Relaxed surfaces of Ta5C6Hf2Ge2 (P-3m1)

Miller indices refer to the conventional cell with roughly a = 3.2 Å, c = 21.9 Å. A slab's termination, or an adsorbate's site, needn't be the most stable one. Unless it was free, the lattice is the bulk crystal's, which may come from another functional.

A (0001) slab (6 C, 2 Ge, 2 Hf and 5 Ta atoms), relaxed in r2SCAN+rVV10:
15
Lattice="3.1807 0 0 -1.5903 2.7545 0 0 0 34.6519" pbc="T T F"
Ge 0 1.836 7.327
Ta 0 0 9.591
C 1.59 0.918 10.748
Ta 0 1.836 12.037
C 0 0 13.319
Hf 1.59 0.918 14.699
C 0 1.836 16.046
Ta 0 0 17.326
C 1.59 0.918 18.606
Hf 0 1.836 19.953
C 0 0 21.332
Ta 1.59 0.918 22.615
C 0 1.836 23.904
Ta 0 0 25.06
Ge 1.59 0.918 27.325

A (10-13) slab (24 C, 8 Ge, 8 Hf and 20 Ta atoms), relaxed in r2SCAN+rVV10 with the first 27 atoms held:
60
Lattice="3.1807 0 0 1.5903 23.1715 0 0 0 27.6073" pbc="T T F"
Hf 1.59 0.159 11.68
C 3.181 13.43 11.832
C 1.59 21.748 12.059
Ta 1.59 12.011 12.273
Ge 3.181 9.735 12.387
Ge 1.59 7.543 12.533
Ta 3.181 20.224 12.46
Ta 3.181 5.266 12.647
C 1.59 18.701 12.861
C 1.59 3.847 13.088
Hf 3.181 17.118 13.24
Ta 3.181 2.327 13.49
C 1.59 15.495 13.603
C 1.59 0.801 13.891
Ta 3.181 13.968 14.003
Hf 1.59 22.349 14.254
C 1.59 12.448 14.406
C 3.181 20.765 14.632
Ta 3.181 11.029 14.847
Ge 1.59 8.752 14.96
Ta 1.59 19.242 15.033
Ge 3.181 6.56 15.106
Ta 1.59 4.284 15.22
C 3.181 17.719 15.435
C 3.181 2.865 15.661
Hf 1.59 16.136 15.813
Ta 1.59 1.345 16.064
Ta 3.181 7.084 7.829
C 1.59 5.719 7.944
Ta 3.181 4.219 8.54
C 1.59 2.713 8.695
Hf 3.181 1.143 9.136
C 3.181 22.68 9.459
Ge 3.181 8.555 9.954
Ta 1.59 21.232 10.025
Ta 1.59 6.211 10.182
C 3.181 19.693 10.235
C 3.181 4.756 10.562
Hf 1.59 18.107 10.716
Ta 1.59 3.254 10.976
C 3.181 16.449 11.011
C 3.181 1.73 11.268
Ta 1.59 15.012 11.574
C 3.181 14.565 16.22
Ta 1.59 13.032 16.518
C 1.59 23.045 16.545
Hf 3.181 21.369 16.785
C 3.181 11.537 16.948
Ta 1.59 10.094 17.33
C 1.59 19.775 17.259
Ge 3.181 7.673 17.521
Ta 3.181 18.234 17.47
Ge 1.59 5.512 17.739
C 1.59 16.787 18.037
Hf 3.181 15.146 18.354
C 1.59 13.586 18.803
Ta 3.181 12.066 18.973
C 1.59 10.606 19.582
Ta 3.181 9.197 19.687
Ge 1.59 6.979 19.873

A (10-12) slab (24 C, 8 Ge, 8 Hf and 20 Ta atoms), relaxed in r2SCAN+rVV10:
60
Lattice="3.1807 0 0 0 22.3379 0 0 0 29.8685" pbc="T T F"
Ta 0 7.411 7.931
C 1.59 6.06 8.164
Ta 0 4.642 8.944
C 1.59 3.172 9.264
Ge 0 9.144 9.83
Hf 0 1.659 9.881
Ta 1.59 6.814 10.338
C 1.59 0.086 10.369
C 0 5.412 10.896
Ta 0 21.045 11.075
C 1.59 19.548 11.439
Ta 1.59 3.956 11.466
C 0 2.469 11.928
Ge 0 10.545 12.058
Hf 0 18.028 12.066
Hf 1.59 0.986 12.545
Ge 1.59 8.45 12.459
C 1.59 16.436 12.552
Ta 0 6.086 12.929
C 0 21.753 13.007
Ta 0 15.08 13.26
C 1.59 4.752 13.544
C 1.59 13.546 13.653
Ta 1.59 20.3 13.658
Ta 0 3.287 14.021
C 0 18.825 14.11
Ta 0 12.231 14.245
C 1.59 1.811 14.663
Ge 1.59 9.935 14.719
Hf 1.59 17.362 14.719
Hf 0 0.22 15.149
Ge 0 7.647 15.149
C 0 15.771 15.205
Ta 1.59 5.352 15.624
Ta 1.59 14.296 15.847
C 1.59 21.095 15.759
C 0 4.036 16.216
Ta 0 19.62 16.21
C 0 12.831 16.324
Ta 1.59 2.502 16.608
Ta 1.59 11.496 16.939
C 1.59 18.168 16.862
C 0 1.146 17.316
Hf 0 16.597 17.323
Ge 0 9.132 17.41
Ge 1.59 7.038 17.811
Hf 1.59 21.892 17.802
C 1.59 15.113 17.941
Ta 0 13.626 18.402
C 0 20.372 18.429
Ta 1.59 18.875 18.793
C 1.59 12.171 18.972
Ta 0 10.769 19.531
C 0 17.497 19.499
Ge 1.59 8.439 20.038
Hf 1.59 15.924 19.988
C 0 14.41 20.604
Ta 1.59 12.94 20.925
C 0 11.522 21.704
Ta 1.59 10.172 21.938
